Relaxed structures: Cs2BiCl5

One point defect at a time was put into Cs2BiCl5: Cl vacancy (5-fold site); Cs vacancy. The perfect cell has 32 atoms. Its lattice was held, and the atoms relaxed.

Cs2BiCl5 (I4mm), relaxed in r2SCAN (VASP):
{"group": "I4mm", "cell": {"a": 7.958, "c": 9.339}, "sites": [["Bi", "2a", 0, 0, 0.7536], ["Cl", "2a", 0, 0, 0.49], ["Cl", "8c", 0.2399, 0.2399, 0.7509], ["Cs", "4b", 0, 0.5, 0.0013]]}

Cs2BiCl5 (I4mm), relaxed in PBEsol (GPAW):
{"group": "I4mm", "cell": {"a": 7.838, "c": 9.207}, "sites": [["Bi", "2a", 0, 0, 0.754], ["Cl", "2a", 0, 0, 0.4869], ["Cl", "8c", 0.242, 0.242, 0.7512], ["Cs", "4b", 0, 0.5, 0.0021]]}

A neutral Cs vacancy in Cs2BiCl5 (I4mm), 32-atom cell, relaxed in r2SCAN (VASP):
{"group": "Fmm2", "cell": {"a": 15.915, "b": 15.915, "c": 18.679}, "sites": [["Bi", "8c", 0, 0.2452, 0.6251], ["Bi", "8d", 0.2477, 0, 0.878], ["Cl", "8c", 0, 0.2484, 0.2568], ["Cl", "8d", 0.2454, 0, 0.009], ["Cl", "16e", 0.1174, 0.1324, 0.122], ["Cl", "16e", 0.123, 0.1323, 0.6282], ["Cl", "16e", 0.1273, 0.1191, 0.8732], ["Cl", "16e", 0.1378, 0.1206, 0.3693], ["Cs", "4a", 0, 0, 0.0002], ["Cs", "4a", 0, 0, 0.2551], ["Cs", "4a", 0, 0, 0.7428], ["Cs", "8b", 0.25, 0.25, 0.2481], ["Cs", "8b", 0.25, 0.25, 0.4993]]}

A neutral Cs vacancy in Cs2BiCl5 (I4mm), 32-atom cell, relaxed in PBEsol (GPAW):
{"group": "Fmm2", "cell": {"a": 15.677, "b": 15.677, "c": 18.414}, "sites": [["Bi", "8c", 0, 0.2451, 0.6252], ["Bi", "8d", 0.2478, 0, 0.8781], ["Cl", "8c", 0, 0.2478, 0.2585], ["Cl", "8d", 0.2463, 0, 0.0109], ["Cl", "16e", 0.1182, 0.1315, 0.1211], ["Cl", "16e", 0.1246, 0.1314, 0.6287], ["Cl", "16e", 0.1265, 0.1201, 0.8732], ["Cl", "16e", 0.1368, 0.1221, 0.3684], ["Cs", "4a", 0, 0, 0.2549], ["Cs", "4a", 0, 0, 0.7424], ["Cs", "4a", 0, 0, 0.9995], ["Cs", "8b", 0.25, 0.25, 0.2479], ["Cs", "8b", 0.25, 0.25, 0.4987]]}
